Relaxed structures from a DFT study of B substituting for Si at the coincidence interface of C54 TiSi2(001) with Ti-terminated TiN(111)

They can include metastable forms and reference structures, such as a clean host or a free molecule. Learned potentials proposed many of the starting structures, and made any amorphous part.

A periodic cell (BN57Si83Ti118), relaxed in r2SCAN with the first 59 atoms held:
259
Lattice="11.873 4.1324 0 2.3153 12.3972 0 -0.4881 -0.3071 22.7451" pbc="T T T"
N 1.489 0.721 18.71
N 5.993 2.881 18.668
N 3.136 3.07 18.7
N 7.623 5.269 18.695
N 4.684 5.479 18.718
N 9.222 7.666 18.739
N 3.45 8.088 18.72
N 10.833 10.036 18.676
N 7.937 10.29 18.726
N 2.166 10.709 18.737
N 12.441 12.46 18.709
N 9.554 12.662 18.678
N 6.671 12.865 18.701
N 11.152 15.067 18.676
N 10.489 5.062 18.759
N 1.853 5.725 18.753
N 12.097 7.457 18.769
N 6.315 7.886 18.763
N 5.061 10.464 18.775
Ti 6.109 4.567 19.762
Ti 10.93 11.698 19.77
Ti 0.026 -0.016 19.913
Ti 4.564 2.109 19.883
Ti 1.655 2.391 19.912
Ti 8.968 4.285 19.94
Ti 7.717 6.919 19.888
Ti 4.81 7.104 19.927
Ti 12.232 9.164 19.925
Ti 9.324 9.356 19.869
Ti 3.497 9.743 19.923
Ti 8.077 11.992 19.931
Ti 5.141 12.143 19.874
Ti 12.467 14.15 19.894
Ti 9.672 14.332 19.906
Ti 3.227 4.673 19.955
Ti 10.572 6.721 20.025
Ti 1.941 7.447 19.95
Ti 6.492 9.552 20.028
Si 1.203 1.204 22.134
Si 3.486 2.709 22.093
Si 8.522 5.519 22.101
Si 6.182 6.657 22.086
Si 1.659 9.376 22.079
Si 10.833 9.557 22.088
Si 8.543 10.79 22.101
Si 3.856 11.013 22.117
Si 8.488 13.602 22.071
Si 10.798 15.091 22.109
Si 3.765 5.577 22.229
Si 1.316 6.602 22.236
Ti 6.071 3.892 22.257
Ti 1.279 3.96 22.319
Ti 10.782 3.991 22.339
Ti 3.899 8.213 22.34
Ti 8.494 8.15 22.325
Ti 6.212 12.269 22.303
Ti 10.915 12.4 22.256
Si 10.831 6.714 22.496
Si 6.184 9.599 22.482
Ti 5.428 2.264 1.528
Ti 12.564 14.658 1.529
Si 3.087 3.672 1.626
Si 7.868 3.665 1.593
Si 5.376 5.008 1.61
Ti 7.812 6.389 1.623
Si 3.04 9.11 1.639
Ti 10.19 10.524 1.599
Si 3.073 11.897 1.621
Si 7.852 11.873 1.648
Si 12.618 11.92 1.593
Si 5.359 13.271 1.599
Si 10.12 13.269 1.581
Ti 0.716 2.231 1.718
Si 10.136 5.032 1.691
Ti 3.056 6.389 1.682
Si 5.49 7.772 1.707
Si 10.18 7.781 1.724
Si 7.812 9.124 1.717
Si 12.507 9.126 1.682
Ti 5.401 10.543 1.706
Si 5.506 3.64 3.746
Si 10.239 11.943 3.734
Si 7.756 13.281 3.728
Si 12.502 13.29 3.735
Si 0.677 0.831 3.82
Ti 3.085 2.259 3.753
Si 10.262 3.64 3.768
Si 0.742 3.654 3.797
Si 3.059 4.99 3.786
Si 7.787 4.981 3.79
Ti 5.458 6.364 3.808
Ti 10.204 6.378 3.834
Si 3.114 7.778 3.79
Si 7.857 7.767 3.819
Si 5.422 9.126 3.816
Si 10.172 9.157 3.786
Ti 3.056 10.524 3.784
Ti 7.828 10.534 3.804
Ti 12.575 10.55 3.762
Si 5.466 11.947 3.801
Ti 10.164 14.664 3.753
Si 4.349 1.616 5.864
Si 1.873 2.894 5.907
Si 6.633 2.961 5.923
Ti 4.277 4.34 5.928
Ti 9.041 4.333 5.939
Si 1.913 5.693 5.868
Si 11.464 5.701 5.95
Si 4.233 7.082 5.927
Ti 6.631 8.441 5.949
Ti 1.884 8.499 5.873
Ti 11.397 8.476 5.896
Si 9.053 9.83 5.908
Si 4.283 9.867 5.915
Si 6.603 11.204 5.902
Si 11.359 11.242 5.874
Ti 9.014 12.612 5.862
Si 11.422 14.017 5.91
Si 6.702 5.703 5.967
Si 8.967 7.054 5.957
Ti 4.249 12.596 5.951
Si 13.705 15.35 5.953
Si 1.922 7.1 7.894
Si 4.256 2.932 8.048
Ti 1.855 4.253 8.011
Si 11.329 7.117 8.012
Si 6.724 9.882 8.025
Si 11.536 9.885 8.003
Si 9.097 11.199 7.963
Ti 6.644 12.626 7.973
Si 9.099 13.969 7.999
Si 1.985 1.555 8.132
Si 4.201 5.748 8.114
Si 9.074 5.716 8.1
Si 6.554 7.043 8.117
Ti 4.311 8.487 8.057
Ti 9.016 8.472 8.097
Si 1.981 9.848 8.057
Si 4.233 11.19 8.089
Ti 11.448 12.606 8.09
Si 11.338 15.344 8.112
Ti 6.599 4.34 8.178
Ti 11.456 4.346 8.157
B 12.051 8.859 9.756
Si 7.945 11.933 9.9
Ti 5.624 2.308 10.093
Ti 0.653 2.491 10.122
Ti 2.22 5.954 10.079
Ti 10.381 10.549 10.118
Ti 5.566 10.606 10.134
Ti 7.901 6.374 10.175
Ti 12.756 14.92 10.163
Si 7.913 3.644 10.316
Si 5.777 8.019 10.275
Si 3.446 12.063 10.338
Si 3.086 3.33 10.354
Si 4.881 5.151 10.373
Si 10.259 5.153 10.367
Si 10.239 7.975 10.375
Si 3.278 8.512 10.409
Si 7.938 9.288 10.359
Si 5.814 13.226 10.363
Si 10.148 13.163 10.356
Si 12.479 12.316 10.482
Ti 12.156 9.076 12.293
Ti 8.073 11.937 12.388
Ti -0.081 0.015 12.537
Ti 4.453 2.144 12.528
Ti 9.006 4.344 12.518
Ti 6.18 4.527 12.488
Ti 3.242 4.764 12.514
Ti 10.58 6.684 12.521
Ti 4.815 7.108 12.455
Ti 1.962 7.387 12.52
Ti 6.44 9.511 12.54
Ti 3.557 9.833 12.521
Ti 9.685 14.389 12.507
Ti 1.646 2.358 12.576
Ti 9.343 9.313 12.569
Ti 10.947 11.735 12.587
Ti 5.145 12.132 12.555
Ti 12.544 14.08 12.641
Ti 7.709 6.97 12.68
N 2.99 1.409 13.739
N 0.11 1.655 13.734
N 7.503 3.613 13.74
N 4.616 3.825 13.687
N 1.71 4.048 13.655
N 6.2 6.205 13.701
N 3.327 6.428 13.699
N 10.733 8.377 13.703
N 4.931 8.806 13.69
N 2.089 9.039 13.717
N 12.334 10.753 13.67
N 9.429 11 13.702
N 6.567 11.204 13.69
N 3.652 11.46 13.739
N 11.035 13.399 13.741
N 8.176 13.6 13.682
N 9.098 6.004 13.76
N 7.829 8.629 13.765
N 12.668 15.78 13.759
Ti 5.975 2.885 14.908
Ti 3.103 3.091 14.944
Ti 4.726 5.492 14.919
Ti 1.82 5.689 14.901
Ti 12.098 7.458 14.922
Ti 3.446 8.096 14.941
Ti 10.845 10.048 14.911
Ti 7.937 10.273 14.94
Ti 5.056 10.479 14.937
Ti 9.556 12.664 14.921
Ti 6.677 12.87 14.915
Ti 1.483 0.695 14.954
Ti 10.473 5.061 14.961
Ti 7.592 5.272 14.951
Ti 9.216 7.679 14.978
Ti 6.317 7.88 14.969
Ti 2.191 10.706 14.96
Ti 12.448 12.449 14.955
Ti 11.168 15.059 14.959
N -0.013 -0.012 16.238
N 4.484 2.147 16.196
N 1.603 2.379 16.222
N 8.986 4.34 16.225
N 6.091 4.547 16.2
N 3.21 4.765 16.2
N 10.607 6.722 16.231
N 7.718 6.943 16.234
N 4.823 7.154 16.221
N 1.955 7.368 16.21
N 12.215 9.112 16.209
N 9.329 9.329 16.221
N 6.441 9.544 16.232
N 3.569 9.759 16.23
N 10.938 11.715 16.2
N 8.053 11.938 16.208
N 5.184 12.149 16.219
N 12.562 14.118 16.225
N 9.668 14.328 16.2
Ti 2.983 1.428 17.489
Ti 0.114 1.661 17.526
Ti 7.488 3.608 17.464
Ti 4.59 3.826 17.465
Ti 1.722 4.046 17.511
Ti 9.102 5.998 17.52
Ti 6.203 6.22 17.482
Ti 3.336 6.422 17.499
Ti 10.726 8.386 17.505
Ti 7.816 8.601 17.527
Ti 4.95 8.828 17.532
Ti 2.056 9.041 17.499
Ti 12.334 10.777 17.471
Ti 9.439 10.982 17.463
Ti 6.56 11.204 17.512
Ti 3.682 11.434 17.5
Ti 11.06 13.393 17.473
Ti 8.183 13.605 17.471
Ti 12.684 15.788 17.515

A periodic cell (BN57Si83Ti118), relaxed in r2SCAN with the first 59 atoms held:
259
Lattice="11.873 4.1324 0 2.3153 12.3972 0 -0.4881 -0.3071 22.7451" pbc="T T T"
N 1.489 0.721 18.71
N 5.993 2.881 18.668
N 3.136 3.07 18.7
N 7.623 5.269 18.695
N 4.684 5.479 18.718
N 9.222 7.666 18.739
N 3.45 8.088 18.72
N 10.833 10.036 18.676
N 7.937 10.29 18.726
N 2.166 10.709 18.737
N 12.441 12.46 18.709
N 9.554 12.662 18.678
N 6.671 12.865 18.701
N 11.152 15.067 18.676
N 10.489 5.062 18.759
N 1.853 5.725 18.753
N 12.097 7.457 18.769
N 6.315 7.886 18.763
N 5.061 10.464 18.775
Ti 6.109 4.567 19.762
Ti 10.93 11.698 19.77
Ti 0.026 -0.016 19.913
Ti 4.564 2.109 19.883
Ti 1.655 2.391 19.912
Ti 8.968 4.285 19.94
Ti 7.717 6.919 19.888
Ti 4.81 7.104 19.927
Ti 12.232 9.164 19.925
Ti 9.324 9.356 19.869
Ti 3.497 9.743 19.923
Ti 8.077 11.992 19.931
Ti 5.141 12.143 19.874
Ti 12.467 14.15 19.894
Ti 9.672 14.332 19.906
Ti 3.227 4.673 19.955
Ti 10.572 6.721 20.025
Ti 1.941 7.447 19.95
Ti 6.492 9.552 20.028
Si 1.203 1.204 22.134
Si 3.486 2.709 22.093
Si 8.522 5.519 22.101
Si 6.182 6.657 22.086
Si 1.659 9.376 22.079
Si 10.833 9.557 22.088
Si 8.543 10.79 22.101
Si 3.856 11.013 22.117
Si 8.488 13.602 22.071
Si 10.798 15.091 22.109
Si 3.765 5.577 22.229
Si 1.316 6.602 22.236
Ti 6.071 3.892 22.257
Ti 1.279 3.96 22.319
Ti 10.782 3.991 22.339
Ti 3.899 8.213 22.34
Ti 8.494 8.15 22.325
Ti 6.212 12.269 22.303
Ti 10.915 12.4 22.256
Si 10.831 6.714 22.496
Si 6.184 9.599 22.482
Ti 5.446 2.3 1.524
Ti 12.579 14.693 1.529
Si 3.108 3.717 1.627
Si 7.885 3.704 1.589
Si 5.393 5.043 1.613
Ti 7.831 6.423 1.622
Si 3.058 9.147 1.635
Ti 10.207 10.56 1.603
Si 3.089 11.938 1.615
Si 7.869 11.913 1.647
Si 12.633 11.952 1.596
Si 5.375 13.314 1.594
Si 10.138 13.303 1.582
Ti 0.734 2.278 1.717
Si 10.153 5.073 1.691
Ti 3.077 6.426 1.684
Si 5.509 7.802 1.701
Si 10.202 7.821 1.724
Si 7.831 9.157 1.717
Si 12.526 9.169 1.69
Ti 5.419 10.581 1.7
Si 5.527 3.687 3.743
Si 10.26 11.986 3.74
Si 7.772 13.332 3.725
Si 12.524 13.338 3.733
Si 0.68 0.887 3.808
Ti 3.099 2.308 3.753
Si 0.757 3.711 3.803
Si 10.278 3.689 3.766
Si 3.067 5.042 3.8
Si 7.805 5.03 3.797
Ti 5.475 6.413 3.811
Ti 10.224 6.429 3.837
Si 3.138 7.826 3.787
Si 7.888 7.805 3.819
Si 5.457 9.17 3.797
Si 10.196 9.202 3.796
Ti 3.076 10.574 3.77
Ti 7.85 10.577 3.798
Ti 12.598 10.599 3.779
Si 5.495 11.993 3.783
Ti 10.184 14.71 3.751
Si 4.382 1.702 5.86
Si 1.905 2.998 5.905
Si 6.662 3.025 5.927
Ti 4.318 4.414 5.922
Ti 9.078 4.406 5.944
Si 1.959 5.817 5.907
Si 4.263 7.164 5.937
Ti 6.673 8.517 5.933
Ti 11.427 8.543 5.915
Ti 1.907 8.558 5.866
Si 4.305 9.907 5.886
Si 9.082 9.907 5.913
Si 6.642 11.277 5.889
Si 11.372 11.297 5.896
Ti 4.28 12.692 5.891
Ti 9.033 12.684 5.856
Si 11.44 14.084 5.902
Si 13.753 15.427 5.934
Si 6.736 5.788 5.968
Si 11.492 5.783 5.963
Si 9.007 7.127 5.971
Si 4.431 11.295 7.896
Ti 1.962 4.401 8.011
Si 1.904 7.202 8.025
Si 11.385 7.188 8.05
Si 1.871 9.874 7.974
Si 6.755 9.941 8.018
Si 11.481 9.955 8.024
Si 9.082 11.296 7.974
Ti 6.656 12.712 7.969
Si 9.118 14.036 8.008
Si 2.013 1.673 8.074
Si 4.292 3.038 8.074
Si 4.318 5.828 8.08
Si 9.11 5.801 8.125
Si 6.622 7.178 8.132
Ti 4.281 8.62 8.068
Ti 9.067 8.559 8.114
Ti 11.438 12.685 8.082
Si 11.372 15.416 8.112
Ti 6.668 4.413 8.166
Ti 11.511 4.388 8.156
B 3.241 10.442 9.347
Si 7.936 12.057 9.934
Ti 0.652 2.373 10.126
Ti 5.639 2.373 10.109
Si 0.809 5.091 10.051
Ti 3.066 6.575 10.145
Ti 10.269 10.625 10.128
Ti 5.556 10.705 10.073
Ti 12.822 14.921 10.139
Ti 7.862 6.431 10.194
Si 3.03 3.553 10.302
Si 7.936 3.678 10.325
Si 10.275 7.989 10.343
Si 5.483 8.065 10.275
Si 7.868 9.316 10.331
Si 10.356 13.277 10.349
Si 5.679 13.383 10.306
Si 10.242 5.145 10.376
Si 5.222 5.222 10.357
Si 3.399 12.105 10.448
Si 12.653 12.217 10.412
Ti 3.544 9.781 12.283
Ti 8.057 11.901 12.408
Ti 4.45 2.138 12.522
Ti 9.011 4.33 12.537
Ti 3.278 4.775 12.511
Ti 10.578 6.676 12.51
Ti 4.84 7.058 12.499
Ti 12.12 9.055 12.45
Ti 9.323 9.292 12.55
Ti 6.417 9.48 12.493
Ti 5.133 12.125 12.522
Ti 9.681 14.372 12.497
Ti -0.086 0.006 12.591
Ti 1.646 2.368 12.57
Ti 6.195 4.505 12.555
Ti 1.935 7.348 12.569
Ti 10.929 11.726 12.574
Ti 12.534 14.055 12.617
Ti 7.715 6.935 12.706
N 2.984 1.397 13.729
N 0.114 1.654 13.741
N 4.617 3.809 13.699
N 1.721 4.046 13.671
N 6.21 6.182 13.744
N 3.331 6.414 13.733
N 10.699 8.356 13.738
N 4.915 8.79 13.656
N 2.096 9.027 13.67
N 12.318 10.74 13.686
N 9.421 10.98 13.702
N 6.55 11.183 13.665
N 3.649 11.396 13.69
N 11.029 13.382 13.743
N 8.167 13.585 13.673
N 7.514 3.586 13.759
N 9.107 5.988 13.77
N 7.818 8.611 13.754
N 12.664 15.749 13.756
Ti 1.488 0.685 14.946
Ti 5.975 2.86 14.919
Ti 3.098 3.081 14.939
Ti 4.723 5.476 14.943
Ti 1.824 5.68 14.93
Ti 12.098 7.435 14.939
Ti 3.441 8.092 14.913
Ti 10.833 10.053 14.924
Ti 7.925 10.255 14.932
Ti 5.046 10.463 14.895
Ti 2.193 10.675 14.935
Ti 12.438 12.425 14.947
Ti 9.546 12.653 14.914
Ti 6.671 12.856 14.906
Ti 10.476 5.046 14.97
Ti 7.597 5.257 14.977
Ti 9.215 7.67 14.984
Ti 6.318 7.866 14.966
Ti 11.175 15.041 14.96
N -0.009 -0.029 16.23
N 4.48 2.134 16.195
N 1.602 2.365 16.222
N 8.992 4.326 16.233
N 6.092 4.535 16.212
N 3.207 4.755 16.212
N 10.606 6.713 16.238
N 7.716 6.938 16.242
N 4.819 7.151 16.222
N 1.954 7.366 16.212
N 12.209 9.106 16.218
N 9.319 9.323 16.225
N 6.434 9.539 16.224
N 3.57 9.752 16.216
N 10.934 11.711 16.205
N 8.046 11.93 16.202
N 5.18 12.133 16.206
N 12.568 14.109 16.221
N 9.668 14.316 16.204
Ti 2.981 1.421 17.485
Ti 0.115 1.655 17.528
Ti 7.49 3.602 17.467
Ti 4.59 3.82 17.469
Ti 1.721 4.041 17.516
Ti 9.104 5.994 17.524
Ti 6.203 6.218 17.49
Ti 3.336 6.421 17.504
Ti 10.723 8.383 17.508
Ti 7.812 8.598 17.53
Ti 4.948 8.827 17.523
Ti 2.057 9.037 17.494
Ti 12.333 10.775 17.479
Ti 9.435 10.979 17.46
Ti 6.556 11.201 17.505
Ti 3.682 11.427 17.492
Ti 11.06 13.387 17.469
Ti 8.181 13.599 17.474
Ti 12.686 15.784 17.516

A periodic cell (BN57Si83Ti118), relaxed in r2SCAN with the first 59 atoms held:
259
Lattice="11.873 4.1324 0 2.3153 12.3972 0 -0.4881 -0.3071 22.7451" pbc="T T T"
N 1.489 0.721 18.71
N 5.993 2.881 18.668
N 3.136 3.07 18.7
N 7.623 5.269 18.695
N 4.684 5.479 18.718
N 9.222 7.666 18.739
N 3.45 8.088 18.72
N 10.833 10.036 18.676
N 7.937 10.29 18.726
N 2.166 10.709 18.737
N 12.441 12.46 18.709
N 9.554 12.662 18.678
N 6.671 12.865 18.701
N 11.152 15.067 18.676
N 10.489 5.062 18.759
N 1.853 5.725 18.753
N 12.097 7.457 18.769
N 6.315 7.886 18.763
N 5.061 10.464 18.775
Ti 6.109 4.567 19.762
Ti 10.93 11.698 19.77
Ti 0.026 -0.016 19.913
Ti 4.564 2.109 19.883
Ti 1.655 2.391 19.912
Ti 8.968 4.285 19.94
Ti 7.717 6.919 19.888
Ti 4.81 7.104 19.927
Ti 12.232 9.164 19.925
Ti 9.324 9.356 19.869
Ti 3.497 9.743 19.923
Ti 8.077 11.992 19.931
Ti 5.141 12.143 19.874
Ti 12.467 14.15 19.894
Ti 9.672 14.332 19.906
Ti 3.227 4.673 19.955
Ti 10.572 6.721 20.025
Ti 1.941 7.447 19.95
Ti 6.492 9.552 20.028
Si 1.203 1.204 22.134
Si 3.486 2.709 22.093
Si 8.522 5.519 22.101
Si 6.182 6.657 22.086
Si 1.659 9.376 22.079
Si 10.833 9.557 22.088
Si 8.543 10.79 22.101
Si 3.856 11.013 22.117
Si 8.488 13.602 22.071
Si 10.798 15.091 22.109
Si 3.765 5.577 22.229
Si 1.316 6.602 22.236
Ti 6.071 3.892 22.257
Ti 1.279 3.96 22.319
Ti 10.782 3.991 22.339
Ti 3.899 8.213 22.34
Ti 8.494 8.15 22.325
Ti 6.212 12.269 22.303
Ti 10.915 12.4 22.256
Si 10.831 6.714 22.496
Si 6.184 9.599 22.482
Ti 5.412 2.23 1.521
Ti 12.546 14.612 1.51
Si 3.069 3.642 1.625
Si 7.851 3.634 1.574
Si 5.358 4.981 1.603
Ti 7.793 6.352 1.613
Si 3.016 9.063 1.635
Ti 10.171 10.483 1.591
Si 7.836 11.835 1.642
Si 3.058 11.857 1.613
Si 12.596 11.876 1.593
Si 5.342 13.238 1.594
Si 10.096 13.222 1.565
Ti 0.698 2.192 1.712
Si 10.118 5.003 1.664
Ti 3.037 6.359 1.691
Si 5.473 7.737 1.71
Si 10.158 7.746 1.712
Si 7.791 9.087 1.71
Si 12.491 9.088 1.678
Ti 5.382 10.503 1.709
Ti 3.064 2.215 3.748
Si 5.469 3.6 3.723
Si 10.239 3.578 3.715
Si 10.212 11.883 3.712
Si 7.715 13.236 3.713
Si 12.518 13.241 3.723
Ti 10.141 14.619 3.704
Si 0.674 0.789 3.804
Si 0.731 3.608 3.787
Si 7.773 4.938 3.775
Si 3.023 4.95 3.792
Ti 5.426 6.324 3.807
Ti 10.191 6.332 3.792
Si 3.072 7.745 3.828
Si 7.821 7.713 3.794
Si 5.39 9.074 3.823
Si 10.153 9.108 3.768
Ti 3.056 10.463 3.765
Ti 7.796 10.488 3.799
Ti 12.556 10.499 3.762
Si 5.445 11.906 3.807
Ti 8.959 12.518 5.827
Si 11.256 13.813 5.771
Si 13.764 15.367 5.807
Si 4.305 1.54 5.867
Si 1.84 2.816 5.907
Si 6.598 2.888 5.862
Ti 9.022 4.13 5.895
Ti 4.249 4.267 5.911
Si 6.666 5.632 5.933
Si 11.397 5.628 5.904
Si 1.889 5.664 5.889
Si 8.963 6.989 5.885
Ti 6.615 8.357 5.947
Ti 11.349 8.377 5.874
Si 9.001 9.739 5.888
Si 6.538 11.115 5.909
Si 11.312 11.138 5.851
Si 4.193 7.021 5.95
Ti 1.817 8.467 5.959
Si 4.254 9.774 5.957
Ti 4.197 12.502 5.967
B 12.452 14.638 7.172
Si 8.999 5.542 7.868
Si 11.368 9.794 7.929
Si 9.004 11.134 7.922
Si 9.124 13.955 7.893
Si 4.213 2.832 8.033
Ti 1.922 4.225 7.987
Si 1.852 7.009 8.032
Si 11.358 6.99 7.957
Si 6.683 9.787 8.039
Ti 11.383 12.521 8.011
Ti 6.598 12.555 7.979
Si 1.942 1.493 8.143
Ti 6.572 4.242 8.083
Ti 11.389 4.224 8.085
Si 4.325 5.665 8.08
Si 6.645 6.925 8.143
Ti 4.271 8.378 8.134
Ti 9.018 8.379 8.063
Si 4.093 11.069 8.133
Si 1.899 9.684 8.476
Ti 11.281 15.24 9.096
Si 12.469 9.051 9.904
Si 7.944 11.876 9.894
Ti 5.67 2.156 10.039
Ti 0.426 2.2 10.121
Ti 2.909 6.156 10.116
Ti 8.346 6.249 10.064
Ti 10.216 10.526 10.072
Ti 5.491 10.465 10.155
Si 12.565 11.813 10.317
Si 2.78 3.423 10.38
Si 4.944 4.682 10.358
Si 5.901 7.782 10.35
Si 10.244 8.032 10.407
Si 7.935 9.19 10.379
Si 3.453 12.012 10.444
Si 10.226 13.075 10.368
Si 5.805 13.167 10.367
Si 10.521 4.418 10.518
Si 3.44 8.611 10.516
Si 7.301 4.022 10.578
Ti 12.175 9.134 12.38
Ti 8.086 11.957 12.39
Ti 12.561 14.18 12.442
Ti 4.443 2.158 12.501
Ti 10.569 6.673 12.524
Ti 7.675 7.003 12.547
Ti 4.786 7.172 12.55
Ti 1.998 7.45 12.513
Ti 10.973 11.764 12.54
Ti 9.695 14.404 12.482
Ti 1.632 2.38 12.569
Ti 8.964 4.351 12.554
Ti 3.257 4.782 12.558
Ti 9.347 9.331 12.581
Ti 6.447 9.531 12.564
Ti 3.572 9.881 12.595
Ti 5.162 12.146 12.588
Ti -0.021 0.036 12.668
Ti 6.102 4.542 12.653
N 2.99 1.431 13.741
N 4.585 3.815 13.747
N 1.711 4.065 13.683
N 9.072 6.014 13.737
N 6.202 6.246 13.715
N 3.316 6.45 13.747
N 10.726 8.376 13.711
N 4.939 8.838 13.731
N 2.064 9.091 13.702
N 12.35 10.792 13.67
N 9.45 11.017 13.686
N 6.585 11.22 13.703
N 11.083 13.434 13.686
N 8.182 13.619 13.669
N 12.666 15.789 13.747
N 0.11 1.684 13.766
N 7.487 3.612 13.773
N 7.833 8.619 13.758
N 3.688 11.478 13.807
Ti 5.972 2.883 14.937
Ti 1.827 5.716 14.917
Ti 12.093 7.463 14.938
Ti 10.844 10.068 14.908
Ti 7.95 10.29 14.937
Ti 12.455 12.473 14.914
Ti 9.563 12.672 14.89
Ti 6.687 12.88 14.92
Ti 11.175 15.069 14.941
Ti 1.49 0.724 14.989
Ti 3.106 3.102 14.956
Ti 10.472 5.072 14.976
Ti 7.59 5.3 14.959
Ti 4.716 5.508 14.955
Ti 9.211 7.673 14.955
Ti 6.326 7.886 14.976
Ti 3.448 8.118 14.961
Ti 5.067 10.496 14.973
Ti 2.181 10.718 14.97
N 4.482 2.15 16.209
N 1.599 2.393 16.24
N 8.982 4.342 16.225
N 6.093 4.554 16.214
N 3.205 4.776 16.217
N 10.602 6.732 16.235
N 7.72 6.954 16.24
N 4.82 7.173 16.234
N 1.946 7.385 16.211
N 12.212 9.125 16.211
N 9.334 9.334 16.213
N 6.453 9.551 16.24
N 3.567 9.773 16.243
N 10.945 11.729 16.186
N 8.066 11.946 16.199
N 5.193 12.162 16.234
N 12.558 14.129 16.216
N 9.677 14.331 16.195
N -0.016 -0.002 16.25
Ti 2.985 1.43 17.495
Ti 0.11 1.664 17.537
Ti 7.49 3.611 17.468
Ti 4.59 3.829 17.475
Ti 1.72 4.052 17.517
Ti 9.101 6.002 17.517
Ti 6.204 6.224 17.488
Ti 3.334 6.428 17.509
Ti 10.723 8.391 17.505
Ti 7.819 8.605 17.525
Ti 4.951 8.833 17.543
Ti 2.054 9.046 17.498
Ti 12.331 10.784 17.473
Ti 9.443 10.99 17.461
Ti 6.568 11.209 17.517
Ti 3.681 11.439 17.508
Ti 11.061 13.395 17.464
Ti 8.188 13.605 17.471
Ti 12.682 15.793 17.518
